Relaxed structures: amorphous SiO2/HfO2 with an oxide layer of 75% Lu and 25% Ta

Each slab has the added oxide between SiO2 below and HfO2 above. Learned potentials melted, quenched and relaxed it. DFT then relaxed only its middle, for up to 12 steps.

A slab (Hf24Lu6O110Si24Ta2), relaxed in r2SCAN:
166
Lattice="10.5 0 0 0 10.5 0 0 0 29" pbc="T T F"
O 1.272 0.677 5.241
O 3.287 2.171 5.208
O 3.533 9.895 5.152
O 3.229 7.18 5.502
O 9.991 2.781 5.595
O 2.45 4.68 5.719
Si 2.821 0.724 5.755
O 9.232 0.253 5.944
O 5.011 3.895 5.896
Si 0.002 1.269 6.002
O 7.404 2.807 6.052
Si 3.462 3.5 6.115
Si 3.416 8.642 6.183
Si 2.376 6.126 6.413
Si 8.826 3.444 6.523
O 8.62 5.064 6.622
O 0.836 6.633 6.575
Si 6.089 3.212 6.899
O 1.993 8.897 6.979
O 4.726 8.61 7.116
O 7.237 9.408 7.07
Si 8.752 9.887 7.244
O 6.768 6.92 7.316
O 3.221 0.674 7.362
O 9.786 8.64 7.416
Si 0.744 7.982 7.505
O 0.48 1.343 7.562
O 5.498 1.942 7.722
O 3.233 3.182 7.714
Si 7.53 5.58 7.738
Si 6.188 8.374 7.734
O 3.021 6.167 7.928
O 6.457 4.384 7.951
O 9.069 2.975 8.065
Si 3.953 1.817 8.263
O 8.807 0.345 8.563
Si 9.789 1.639 8.622
O 1.08 7.567 9.036
O 8.285 5.682 9.183
Si 2.389 6.65 9.349
O 5.959 8.541 9.35
O 3.803 1.648 9.838
O 0.229 2.073 9.871
O 3.593 7.475 9.96
O 1.915 5.494 10.373
Si 4.803 8.387 10.495
Si 8.234 5.103 10.701
O 3.958 9.733 10.842
O 8.492 3.499 10.927
Si 3.57 0.742 11.153
Si 0.837 2.15 11.344
O 6.732 5.326 11.268
O 1.923 0.868 11.489
O 4.169 4.875 11.486
O 9.383 5.837 11.576
Si 2.544 4.933 11.762
O 5.294 7.459 11.758
O 9.662 8.463 11.82
O 1.788 3.38 11.886
Si 5.397 5.808 12.042
O 6.329 9.863 12.117
O 9.968 1.779 12.194
O 4.455 1.327 12.389
Si 8.535 2.681 12.356
O 7.178 1.801 12.511
Si 9.421 7.105 12.612
Lu 0.341 9.922 12.717
Si 5.994 0.731 12.871
O 2.34 5.665 13.139
O 7.984 7.005 13.414
O 8.662 3.64 13.616
O 5.585 5.787 13.62
Lu 6.451 8.482 13.75
O 1.899 9.038 13.841
O 10.403 7.011 13.929
O 0.999 1.022 14.141
Lu 2.659 2.483 14.242
O 5.835 0.314 14.428
Lu 7.429 5.087 14.444
O 9.914 9.58 14.588
Lu 2.789 7.167 14.694
O 4.687 8.368 14.791
O 4.511 3.32 14.925
O 3.082 0.885 15.497
Ta 1.251 10.129 15.463
Ta 9.508 7.821 15.553
O 7.751 8.527 15.713
O 1.46 3.189 15.798
O 8.947 5.796 15.79
Hf 4.548 10.061 15.91
O 3.888 5.697 16.029
Si 4.782 4.352 16.102
O 1.387 6.098 16.163
O 2.745 8.972 16.216
Hf 0.198 4.575 16.34
O 6.389 4.686 16.357
O 0.414 8.546 16.526
O 1.083 0.346 17.287
O 5.963 10.234 17.312
O 4.09 3.773 17.55
O 9.133 3.997 17.611
O 8.838 0.076 17.674
O 9.043 7.37 17.689
Lu 2.372 2.066 17.76
Hf 2.746 5.737 17.833
O 6.536 7.249 17.84
O 3.599 0.219 17.918
Hf 7.752 5.628 17.87
O 3.829 7.486 17.901
Hf 7.541 9.112 17.906
O 1.177 4.365 18.166
Hf 2.346 8.986 18.261
O 1.452 7.05 18.7
Hf 10.025 0.41 19.163
O 0.793 2.035 19.177
O 6.123 2.007 19.18
O 6.322 5.219 19.248
Hf 5.068 0.325 19.297
Hf 5.159 7.318 19.348
Hf 5.069 3.613 19.418
Hf 10.062 3.609 19.378
Hf 10.16 7.532 19.399
O 0.772 9.308 19.474
O 6.19 9.112 19.555
O 3.699 5.513 19.699
O 9.086 5.624 19.692
O 3.588 2.134 19.758
O 8.876 2.076 19.849
O 8.786 9.043 19.778
O 3.64 9.027 19.851
O 4.786 0.322 21.442
O 4.787 3.819 21.443
O 4.788 7.32 21.439
O 10.037 0.312 21.456
O 10.039 3.813 21.459
O 10.039 7.316 21.459
O 2.259 0.316 21.638
O 7.511 0.325 21.649
O 2.261 3.819 21.641
O 7.513 3.822 21.648
O 2.258 7.318 21.636
O 7.515 7.323 21.648
Hf 3.378 2.068 21.924
Hf 8.629 2.071 21.943
Hf 3.377 5.571 21.923
Hf 8.63 5.571 21.944
Hf 3.377 9.068 21.921
Hf 8.629 9.074 21.942
Hf 0.797 0.314 23.036
Hf 6.038 0.324 23.031
Hf 0.798 3.815 23.038
Hf 6.039 3.822 23.03
Hf 0.797 7.316 23.038
Hf 6.039 7.323 23.028
O 4.748 2.075 23.399
O 10.007 2.065 23.412
O 4.747 5.576 23.397
O 10.002 5.564 23.416
O 4.747 9.073 23.395
O 10.002 9.072 23.415
O 1.949 2.065 23.455
O 7.189 2.075 23.465
O 1.945 5.57 23.456
O 7.187 5.573 23.46
O 1.946 9.063 23.456
O 7.187 9.075 23.461

A slab (Hf24Lu6O110Si24Ta2), relaxed in r2SCAN:
166
Lattice="10.5 0 0 0 10.5 0 0 0 29" pbc="T T F"
O 6.418 1.572 5.341
O 4.098 6.416 5.342
O 6.151 4.342 5.367
O 1.29 6.825 5.386
O 8.534 3.008 5.514
O 9.166 7.465 5.486
O 7.341 9.453 5.647
O 0.769 2.7 5.913
Si 6.956 3.012 5.91
O 6.619 6.899 5.918
O 4.811 10.078 5.906
O 10.021 4.987 5.976
Si 5.498 5.743 5.974
Si 6.309 0.128 6.1
Si 10.364 6.546 6.116
Si 2.75 7.057 6.081
Si 7.791 7.989 6.201
Si 9.867 3.431 6.321
O 2.774 8.665 6.312
O 2.642 0.963 6.371
Si 3.431 10.082 6.734
Si 2.055 2.389 6.869
O 3.116 3.634 6.889
O 6.863 2.955 7.543
O 5.06 5.32 7.481
O 2.64 6.227 7.475
O 6.517 0.387 7.685
O 10.346 6.828 7.727
Si 3.524 4.917 7.833
O 8.091 8.083 7.808
O 9.66 3.035 7.896
O 3.594 10.123 8.341
O 1.585 2.335 8.427
Si 6.589 1.735 8.57
Si 9.029 7.041 8.647
O 8.13 5.674 8.821
O 9.964 0.383 8.914
Si 0.01 1.993 8.874
O 5.19 2.054 9.339
O 3.401 4.699 9.403
O 7.672 1.796 9.813
O 9.61 8.016 9.804
O 6.463 7.361 9.911
Si 9.424 9.67 9.962
Si 3.65 9.998 9.952
O 5.973 4.787 10.228
Si 7.135 5.908 10.174
O 5.16 9.53 10.246
O 7.808 9.685 10.179
O 10.495 2.508 10.373
O 2.421 9.093 10.467
Si 4.402 4.775 10.657
Si 6.516 8.787 10.68
O 3.525 0.873 10.833
Si 4.691 1.973 10.891
O 10.407 9.882 11.254
O 4.122 3.384 11.43
Si 7.649 1.801 11.458
O 4.078 6.023 11.597
O 7.926 6.038 11.592
Si 1.33 9.025 11.678
O 6.021 1.67 11.838
Si 10.23 2.917 11.895
O 0.811 7.551 11.933
O 8.579 3.074 11.953
O 0.504 4.298 12.286
Lu 9.941 6.137 12.343
O 6.513 8.611 12.278
O 8.21 0.613 12.374
O 0.5 1.913 12.902
O 1.669 9.94 12.976
Si 3.723 6.368 13.143
O 3.076 7.796 13.292
Lu 10.003 0.042 13.585
O 3.496 2.035 13.747
Lu 6.51 10.452 13.739
O 2.743 5.205 13.784
Lu 6.98 7.161 13.778
Hf 1.887 3.336 13.896
O 5.035 6.261 14.118
O 9.087 6.638 14.149
O 4.536 9.867 14.383
O 7.963 9.071 14.475
Hf 2.712 9.242 14.631
O 0.297 9.038 14.988
O 9.233 1.275 15.085
O 0.313 3.51 15.084
O 6.11 1.31 15.358
Ta 4.233 1.976 15.49
O 2.866 3.399 15.731
Hf 9.295 7.998 15.652
Si 9.622 2.663 15.789
O 5.276 3.779 15.839
Lu 3.76 5.39 15.877
O 2.62 0.641 15.993
O 8.363 3.704 15.959
O 7.26 6.945 16.058
O 2.688 7.767 16.092
Hf 6.833 4.146 17.058
O 10.191 6.687 17.212
O 10.185 2.098 17.296
O 8.293 8.971 17.261
O 4.761 1.671 17.421
O 5.299 6.043 17.43
Lu 6.68 0.581 17.492
O 5.672 9.071 17.624
Hf 1.482 0.867 17.697
Hf 1.565 7.473 17.708
O 0.631 9.378 17.744
O 2.61 5.616 17.801
Ta 6.87 7.498 17.838
O 7.417 2.644 18.208
O 7.645 5.54 18.293
O 2.207 2.53 18.505
O 2.943 0.134 18.873
O 8.216 0.383 19.032
Hf 9.491 9.323 19.014
Hf 9.232 2.187 19.12
Hf 4.124 5.902 19.074
Hf 9.466 5.935 19.058
O 3.01 7.759 19.108
Hf 3.976 2.143 19.151
Hf 4.339 9.29 19.169
O 8.193 7.663 19.302
O 4.911 4.011 19.425
O 10.105 4.064 19.502
O 5.433 0.524 19.621
O 0.157 0.662 19.559
O 5.528 7.444 19.578
O 0.257 7.482 19.605
O 4.192 2.284 21.236
O 9.442 2.284 21.239
O 4.192 5.786 21.236
O 9.442 5.784 21.238
O 4.193 9.284 21.236
O 9.442 9.282 21.238
O 1.469 2.281 21.438
O 6.721 2.283 21.434
O 1.47 5.78 21.437
O 6.721 5.782 21.433
O 1.47 9.281 21.435
O 6.72 9.283 21.433
Hf 0.359 0.529 21.723
Hf 5.609 0.534 21.72
Hf 0.358 4.03 21.724
Hf 5.609 4.034 21.719
Hf 0.357 7.53 21.724
Hf 5.608 7.533 21.718
Hf 2.945 2.28 22.823
Hf 8.194 2.281 22.824
Hf 2.945 5.78 22.823
Hf 8.195 5.782 22.824
Hf 2.946 9.279 22.822
Hf 8.194 9.282 22.823
O 1.8 0.529 23.249
O 4.242 0.532 23.193
O 7.049 0.533 23.245
O 9.491 0.531 23.196
O 4.24 4.032 23.192
O 7.049 4.034 23.247
O 9.49 4.034 23.197
O 1.801 7.53 23.248
O 4.242 7.533 23.195
O 7.05 7.533 23.245
O 9.491 7.533 23.198
O 1.8 4.031 23.251

A slab (Hf24Lu6O110Si24Ta2), relaxed in r2SCAN:
166
Lattice="10.5 0 0 0 10.5 0 0 0 29" pbc="T T F"
O 2.559 4.74 5.14
O 5.259 4.156 5.209
O 4.433 6.752 5.153
O 10.474 4.151 5.477
Si 4.066 5.213 5.587
O 2.59 8.597 5.586
O 5.133 9.379 5.649
O 5.955 1.586 5.694
O 7.864 3.404 5.887
O 10.284 9.016 5.864
Si 4.122 8.143 5.992
Si 6.244 3.152 6.074
Si 1.242 4.993 6.091
O 0.971 6.608 6.123
O 7.634 10.082 6.151
Si 6.064 0.06 6.308
Si 1.165 8.214 6.294
Si 9.262 3.897 6.551
Si 8.955 9.348 6.79
O 3.843 5.244 7.186
O 9.126 5.378 7.193
O 8.441 7.936 7.364
O 5.896 3.523 7.62
O 1.379 4.453 7.643
O 4.256 7.725 7.591
O 5.434 0.229 7.808
O 9.848 2.943 7.766
O 1.408 8.662 7.827
O 6.817 6.023 7.967
Si 8.358 6.497 8.044
O 9.446 10.3 8.004
Si 3.867 6.323 8.38
O 2.923 0.444 8.588
Si 0.545 3.571 8.74
Si 6.134 4.733 8.681
Si 4.453 0.735 8.934
O 2.458 6.591 9.117
O 1.673 2.517 9.203
Si 1.71 8.023 9.294
O 4.87 5.511 9.389
Si 9.358 0.341 9.537
O 8.984 6.347 9.507
O 4.684 2.209 9.582
Si 1.821 1.033 9.68
O 8.731 1.833 9.712
O 0.426 0.317 9.848
O 7.101 4.031 9.78
O 0.061 4.227 10.094
O 0.334 7.961 10.119
O 2.771 8.849 10.198
O 4.769 0.046 10.524
Si 7.794 2.816 10.58
O 8.644 9.982 10.681
Si 9.721 6.982 10.799
Si 5.105 1.747 11.109
O 2.447 0.764 11.154
O 6.69 1.82 11.225
Si 3.318 9.904 11.274
O 8.418 7.624 11.509
O 8.501 3.491 11.886
O 0.02 6.353 12.077
Si 8.447 9.126 12.063
Lu 0.129 4.255 12.212
O 4.322 2.235 12.347
O 3.612 9.353 12.692
O 7.064 9.522 12.78
O 9.539 9.244 13.267
Si 8.167 3.221 13.535
O 1.584 3.724 13.49
O 5.129 6.837 13.714
O 8.797 1.782 13.763
Lu 5.322 8.89 13.794
O 6.686 3.484 14.005
Lu 0.637 7.743 14.04
O 9.162 4.368 14.141
O 2.458 6.624 14.219
Lu 4.791 2.788 14.319
O 5.762 0.565 14.409
Lu 8.021 0.1 14.588
Si 4.012 6.32 14.719
O 3.96 4.696 15.016
Lu 1.79 4.672 15.212
O 0.945 9.322 15.44
O 0.128 6.232 15.468
O 6.884 8.96 15.742
O 3.553 9.94 15.802
Hf 9.145 5.052 16.092
O 4.134 7.105 16.138
Hf 5.39 0.264 16.325
O 4.287 1.989 16.297
O 0.395 3.374 16.342
O 7.723 6.426 16.294
O 7.322 1.146 16.436
Si 2.075 9.851 16.422
Ta 7.222 7.928 17.33
O 1.691 0.652 17.46
O 8.847 3.582 17.644
O 9.135 8.506 17.699
O 2.158 8.743 17.702
O 5.398 9.028 17.661
Ta 0.39 2.419 17.943
O 5.849 3.579 17.918
O 9.686 5.897 17.896
O 2.165 6.146 17.915
O 9.423 1.083 18.041
O 2.273 3.197 18.093
Hf 3.945 7.447 18.084
Hf 7.459 2.169 18.203
O 5.876 6.634 18.154
Hf 0.453 7.385 18.233
O 5.637 1.01 18.286
Hf 4.146 2.466 18.288
O 7.342 8.951 19.233
O 0.322 3.668 19.416
Hf 5.863 4.996 19.445
Hf 9.158 10.039 19.375
Hf 2.245 4.83 19.47
Hf 9.073 4.838 19.517
Hf 5.607 9.96 19.544
Hf 2.108 10.179 19.466
O 0.407 8.939 19.582
O 3.843 8.951 19.642
O 4.073 3.863 19.733
O 3.731 1.039 19.822
O 7.472 3.64 19.796
O 3.925 6.269 19.835
O 7.57 0.903 19.895
O 0.61 1.024 19.896
O 0.541 6.25 19.945
O 7.587 6.184 19.952
O 2.232 5.081 21.566
O 5.734 5.081 21.566
O 9.235 5.081 21.565
O 2.234 10.33 21.568
O 5.732 10.331 21.567
O 9.236 10.33 21.568
O 2.234 2.356 21.76
O 5.734 2.356 21.762
O 9.231 2.357 21.759
O 2.233 7.608 21.758
O 5.733 7.607 21.761
O 9.233 7.607 21.759
Hf 0.482 1.241 22.049
Hf 0.482 6.492 22.048
Hf 3.983 6.492 22.048
Hf 7.483 6.492 22.049
Hf 3.983 1.241 22.05
Hf 7.482 1.242 22.051
Hf 2.234 3.827 23.149
Hf 5.734 3.828 23.149
Hf 9.233 3.828 23.149
Hf 2.233 9.077 23.15
Hf 5.734 9.078 23.151
Hf 9.234 9.077 23.151
O 0.482 5.122 23.523
O 3.982 5.122 23.523
O 7.485 5.121 23.522
O 0.484 10.372 23.525
O 3.983 10.371 23.526
O 7.483 10.37 23.525
O 0.482 2.68 23.572
O 3.983 2.68 23.575
O 7.483 2.679 23.578
O 0.484 7.929 23.574
O 3.982 7.93 23.574
O 7.484 7.929 23.576

A slab (Hf24Lu6O110Si24Ta2), relaxed in r2SCAN:
166
Lattice="10.5 0 0 0 10.5 0 0 0 29" pbc="T T F"
O 8.712 0.802 5.425
O 0.924 1.578 5.54
O 3.571 0.845 5.592
O 3.072 6.178 5.581
O 9.361 3.34 5.667
O 2.744 3.464 5.681
O 6.132 10.405 5.823
O 8.337 8.736 5.867
Si 9.87 1.815 6.005
O 0.664 5.128 5.988
Si 2.43 1.911 6.109
O 8.807 6.131 6.077
O 4.128 8.732 6.051
Si 2.249 4.91 6.229
Si 7.721 10.218 6.169
Si 9.651 4.77 6.411
Si 4.583 10.281 6.35
Si 3.612 7.319 6.637
Si 8.448 7.494 6.907
O 4.711 6.505 7.516
O 9.931 1.533 7.609
O 7.008 7.413 7.601
O 2.352 7.602 7.647
O 2.51 1.845 7.736
O 7.852 10.403 7.781
O 2.392 4.998 7.854
O 4.439 0.126 7.953
O 9.295 4.494 7.984
O 9.434 7.773 8.185
O 7.606 2.42 8.277
O 6.715 4.896 8.365
Si 6.062 6.389 8.376
Si 8.604 1.15 8.462
Si 7.96 3.932 8.736
Si 2.115 6.365 8.686
Si 3.667 1.329 8.755
O 4.771 2.489 9.131
O 0.662 6.327 9.358
Si 9.922 7.321 9.668
O 2.778 0.652 9.927
O 9.001 0.799 9.975
O 6.152 6.505 9.997
O 3.106 6.834 9.986
O 7.999 4.229 10.319
O 8.693 6.609 10.374
Si 7.424 5.715 10.739
Si 4.681 2.651 10.783
O 10.389 8.421 10.794
O 3.199 3.246 11.143
Si 3.249 0.291 11.436
O 4.7 1.084 11.436
Si 3.375 7.547 11.425
O 5.81 3.416 11.534
Si 8.729 0.791 11.555
O 3.151 9.174 11.575
O 0.662 2.944 11.732
O 7.299 0.304 12.048
O 4.883 7.405 12.042
O 8.683 2.343 12.102
Si 2.162 2.771 12.293
O 7.001 5.713 12.305
Si 9.866 8.755 12.338
O 9.897 10.445 12.36
O 2.366 1.142 12.533
O 2.434 6.718 12.508
O 9.623 4.891 12.626
O 8.387 8.158 12.605
Si 9.886 3.337 12.657
Si 5.667 6.329 13.006
Lu 6.57 2.187 13.084
O 4.58 5.252 13.502
O 2.339 3.743 13.598
O 0.196 8.201 13.616
Lu 6.693 9.381 13.662
Lu 9.204 6.431 13.916
Ta 2.718 5.627 13.993
O 5.601 0.697 14.113
O 10.054 2.713 14.149
O 6.294 7.203 14.206
Lu 10.283 0.499 14.798
O 0.95 5.788 14.845
O 8.42 9.817 14.791
O 6.907 2.694 15.117
O 3.415 6.869 15.319
O 8.795 5.018 15.422
O 5.536 9.166 15.598
O 1.587 9.971 15.589
O 3.515 1.253 15.949
O 1.004 1.968 15.947
Hf 0.094 3.89 15.875
Lu 1.373 7.855 16.011
Hf 5.476 1.209 16.109
Ta 5.357 7.381 16.146
O 5.958 5.557 16.217
Si 2.072 0.827 16.436
Hf 7.241 4.084 16.504
Hf 8.4 9.335 16.75
O 9.853 0.181 16.883
O 9.937 7.854 16.915
O 7.186 0.493 17.079
O 1.508 4.371 17.127
O 7.094 7.701 17.095
O 5.371 3.048 17.158
O 9.339 3.512 17.375
O 4.662 7.555 17.894
O 4.948 0.322 18.036
O 1.93 0.546 18.042
O 1.775 7.389 18.063
O 7.143 4.068 18.567
O 8.38 9.365 18.841
Hf 10.327 7.404 18.947
Lu 10.258 0.48 18.966
Hf 5.056 3.852 19.014
Hf 1.816 4.027 19.004
Hf 6.835 0.406 19.051
O 8.592 6.363 19.104
Hf 6.916 7.384 19.103
O 3.275 2.643 19.178
O 3.403 5.238 19.157
Hf 3.564 0.578 19.339
Hf 8.91 3.614 19.342
Hf 3.356 7.36 19.35
O 8.407 1.728 19.375
O 0.435 2.529 19.638
O 0.584 5.578 19.708
O 5.812 5.835 19.73
O 5.747 2.055 19.795
O 0.408 9.114 19.76
O 6.04 9.138 19.793
O 3.113 9.223 19.793
O 4.456 3.926 21.346
O 9.71 3.944 21.345
O 9.713 7.444 21.344
O 4.455 0.439 21.355
O 9.708 0.433 21.353
O 4.461 7.415 21.351
O 6.98 0.436 21.549
O 1.733 3.937 21.547
O 6.985 3.935 21.533
O 1.74 7.438 21.544
O 6.986 7.432 21.535
O 1.734 0.435 21.559
Hf 0.621 2.187 21.837
Hf 5.864 2.187 21.835
Hf 0.62 5.69 21.831
Hf 5.865 5.682 21.829
Hf 0.621 9.185 21.842
Hf 5.872 9.181 21.833
Hf 3.205 0.433 22.943
Hf 8.452 0.437 22.933
Hf 3.205 3.933 22.934
Hf 8.449 3.939 22.925
Hf 3.204 7.429 22.936
Hf 8.454 7.435 22.925
O 4.495 2.186 23.311
O 9.741 2.193 23.299
O 4.494 5.673 23.305
O 9.741 5.694 23.296
O 4.496 9.177 23.299
O 9.744 9.186 23.309
O 2.054 2.188 23.368
O 7.302 2.192 23.358
O 2.051 5.688 23.363
O 7.3 5.686 23.355
O 2.056 9.18 23.373
O 7.305 9.183 23.357

A slab (Hf24Lu6O110Si24Ta2), relaxed in r2SCAN:
166
Lattice="10.5 0 0 0 10.5 0 0 0 29" pbc="T T F"
O 4.519 5.859 5.168
O 6.736 7.377 5.307
O 4.384 8.617 5.27
O 4.951 3.143 5.503
O 8.844 5.83 5.645
O 5.227 0.574 5.705
Si 5.155 7.275 5.691
O 8.979 3.137 5.844
O 2.621 10.382 5.957
O 0.638 4.596 6.101
Si 4.517 4.554 6.159
Si 8.043 7.101 6.242
Si 4.161 9.939 6.176
O 9.036 8.365 6.304
O 8.569 0.456 6.35
O 1.422 2.11 6.412
Si 9.541 4.578 6.361
Si 5.426 1.963 6.519
Si 8.461 1.982 6.866
O 3.075 4.313 6.852
Si 1.598 0.597 6.992
Si 1.624 3.633 6.966
O 6.899 2.22 7.085
Si 9.264 9.726 7.14
O 0.322 10.137 7.185
O 5.689 4.797 7.266
O 5.017 7.252 7.317
O 7.51 6.721 7.739
O 4.37 9.854 7.816
O 4.508 1.939 7.873
O 9.303 4.631 7.994
Si 6.006 6.187 8.038
O 9.339 2.092 8.247
O 2.257 0.732 8.471
O 1.1 3.578 8.519
O 8.564 9.489 8.608
Si 3.866 0.668 8.657
Si 10.008 3.449 8.879
O 5.651 5.987 9.576
Si 8.068 9.262 10.098
O 4.366 0.632 10.212
O 3.302 6.993 10.345
O 9.835 3.69 10.444
O 6.908 10.404 10.497
Si 4.502 5.927 10.714
O 7.645 7.865 10.664
O 0.879 8.13 10.737
O 3.763 4.457 10.768
O 9.288 9.919 11.002
O 1.119 0.285 11.182
O 1.831 2.749 11.222
Si 5.419 10.44 11.243
Si 2.019 7.096 11.344
O 1.436 5.554 11.371
Si 0.284 9.43 11.485
Si 2.385 4.235 11.571
O 4.897 8.994 11.7
O 7.817 2.788 11.832
Si 9.233 3.468 11.919
O 5.157 6.214 12.13
Si 1.249 1.573 12.164
Lu 8.009 0.821 12.366
Lu 6.605 7.612 12.481
O 5.808 0.597 12.706
O 10.209 2.19 12.651
O 9.266 4.787 12.847
O 2.466 7.685 12.784
O 0.178 9.21 13.063
O 2.496 4.105 13.183
O 2.117 0.987 13.401
Lu 3.573 9.272 13.434
O 7.964 9.289 13.438
O 7.179 6.126 14.118
Si 8.662 5.429 14.248
O 5.447 8.538 14.379
O 7.86 1.268 14.538
O 9.565 6.757 14.549
Hf 9.697 8.718 14.689
O 4.385 5.052 14.94
Hf 6.689 10.126 14.877
Ta 2.807 4.189 15.005
O 10.496 0.463 15.277
O 3.443 2.459 15.32
O 8.578 4.142 15.277
Hf 9.453 2.204 15.379
O 1.625 5.728 15.444
Hf 1.997 1.112 15.519
Lu 5.593 6.587 15.515
O 3.442 10.166 15.505
O 0.858 3.016 15.593
O 8.013 8.99 15.88
O 0.869 8.37 15.969
O 3.513 7.549 16.065
Si 1.938 7.114 16.151
O 6.006 10.382 16.813
Hf 4.268 9.255 17.128
O 3.063 4.25 17.286
O 5.835 5.107 17.283
O 9.073 2.168 17.373
O 5.885 7.87 17.423
O 1.948 1.577 17.564
O 9.464 4.676 17.766
O 1.688 6.951 17.758
O 9.39 7.551 17.792
O 9.533 10.006 17.782
O 5.59 2.795 17.852
Lu 0.836 3.523 17.858
Hf 7.677 3.802 17.944
Si 4.591 4.116 17.868
Hf 7.689 8.937 17.923
O 2.303 9.482 17.938
Ta 0.518 8.781 18.191
O 4.355 10.335 18.894
O 7.448 0.004 19.177
Hf 9.362 1.018 19.201
Hf 5.745 1.241 19.215
Hf 9.481 6.108 19.213
Lu 5.865 6.514 19.176
Hf 2.435 0.716 19.257
O 4.289 4.884 19.3
O 7.609 5.165 19.336
Hf 2.566 6.049 19.349
O 0.82 5.064 19.433
O 0.434 2.322 19.632
O 7.635 2.482 19.566
O 3.938 7.536 19.635
O 7.6 7.767 19.637
O 0.584 10.246 19.573
O 0.509 7.652 19.748
O 3.952 2.164 19.758
O 2.301 6.467 21.327
O 5.794 6.463 21.331
O 9.293 6.464 21.328
O 2.305 1.211 21.351
O 5.797 1.209 21.353
O 9.292 1.209 21.353
O 2.301 3.738 21.537
O 5.797 3.735 21.547
O 9.297 3.735 21.542
O 2.304 8.994 21.525
O 5.806 8.992 21.528
O 9.301 8.993 21.526
Hf 0.55 2.623 21.834
Hf 4.048 2.62 21.839
Hf 7.546 2.621 21.84
Hf 0.552 7.878 21.805
Hf 4.053 7.875 21.806
Hf 7.552 7.874 21.809
Hf 2.3 5.216 22.916
Hf 5.797 5.216 22.923
Hf 9.299 5.215 22.918
Hf 2.304 10.454 22.929
Hf 5.804 10.453 22.932
Hf 9.302 10.453 22.931
O 0.551 1.249 23.304
O 4.051 1.248 23.313
O 7.546 1.25 23.314
O 0.548 6.507 23.277
O 4.046 6.507 23.284
O 7.546 6.508 23.285
O 0.553 9.305 23.343
O 4.055 9.304 23.343
O 7.555 9.305 23.348
O 0.551 4.068 23.352
O 4.045 4.065 23.359
O 7.549 4.068 23.357
